Relaxed point defects in SrFeO3 (P63/mmc)

Each is one defect in a periodic cell, named by the atoms that it adds and removes. Nearby atoms may have rearranged, and its site needn't be the most stable one. Unless it was free, the lattice is the bulk crystal's, which may come from another functional.

One O vacancy (Fe18O53Sr18, net moment 2.8 μB), relaxed in r2SCAN+U:
89
Lattice="0 -9.4926 0 8.2208 4.7463 0 0 0 13.6072" pbc="T T T"
Fe 0.003 -0.004 0.009
Fe 5.478 -0.004 0.009
O 2.74 -6.3 1.09
O 1.343 -3.931 1.106
O 4.137 -3.931 1.106
Sr 2.74 -1.649 1.115
O 5.538 -1.642 1.064
O 8.164 3.104 1.064
Sr 5.493 -6.313 1.213
O 6.837 -3.972 1.151
Sr 8.208 -1.566 1.213
O 6.864 0.774 1.151
O 1.41 0.642 1.256
O 4.071 0.642 1.256
Fe 2.74 -7.887 2.054
Fe 0.009 -3.144 2.131
Fe 5.472 -3.144 2.131
O 0.068 -4.629 3.34
O 5.412 -4.629 3.34
O 6.761 -2.43 3.333
O 1.294 -2.327 3.318
O 4.186 -2.327 3.318
O 6.94 2.317 3.333
O 1.503 -7.391 3.391
Sr 8.083 -4.77 3.397
Sr 2.74 -4.651 3.384
Sr 5.619 -0.023 3.397
O 3.978 2.102 3.391
Fe 2.74 -7.875 4.738
Fe 0.017 -3.157 4.696
Fe 5.464 -3.157 4.696
Sr 8.217 -1.585 5.63
O 1.422 0.686 5.571
O 4.058 0.686 5.571
Sr 5.485 3.161 5.63
O 2.74 -6.28 5.67
O 1.405 -3.951 5.692
O 4.075 -3.951 5.692
O 6.87 -4.018 5.677
Sr 2.74 -1.633 5.722
O 5.512 -1.602 5.74
O 6.831 0.728 5.677
O 8.189 3.144 5.74
Fe 2.74 -4.737 6.812
Fe 5.492 -0.018 6.808
Fe 8.209 4.728 6.808
O 1.388 -5.525 7.868
O 4.092 -5.525 7.868
O 2.74 -3.198 7.914
O 8.215 -3.148 7.858
O 1.34 -0.768 7.925
O 4.14 -0.768 7.925
O 5.486 1.599 7.858
O 6.877 -0.814 7.973
O 6.825 3.932 7.973
Sr 2.74 -7.907 8.09
Sr 5.491 -3.181 8.056
Sr 8.211 1.565 8.056
Fe 0.023 -6.343 8.931
Fe 2.74 -1.581 8.93
Fe 5.458 3.15 8.931
O 1.294 -7.096 10.122
O 4.187 2.397 10.122
O 0.008 -4.875 10.177
O 5.472 -4.875 10.177
Sr 2.74 -4.737 10.196
Sr 5.489 -0.018 10.227
Sr 8.213 4.728 10.227
O 6.962 -2.364 10.323
O 1.458 -2.323 10.292
O 4.022 -2.323 10.292
O 2.74 -0.104 10.305
O 6.739 2.383 10.323
Fe 0 -6.326 11.485
Fe 5.481 -6.326 11.485
Fe 2.74 -1.575 11.472
Sr 2.74 1.581 12.288
O 1.361 -5.517 12.428
O 4.12 -5.517 12.428
Sr 5.49 -3.153 12.369
Sr 8.212 1.594 12.369
O 6.866 -5.47 12.49
O 2.74 -3.122 12.509
O 1.401 -0.793 12.497
O 4.079 -0.793 12.497
O 6.835 -0.724 12.49
O 0.08 -7.862 12.582
O 5.4 1.631 12.582
Fe 2.74 -4.725 13.573
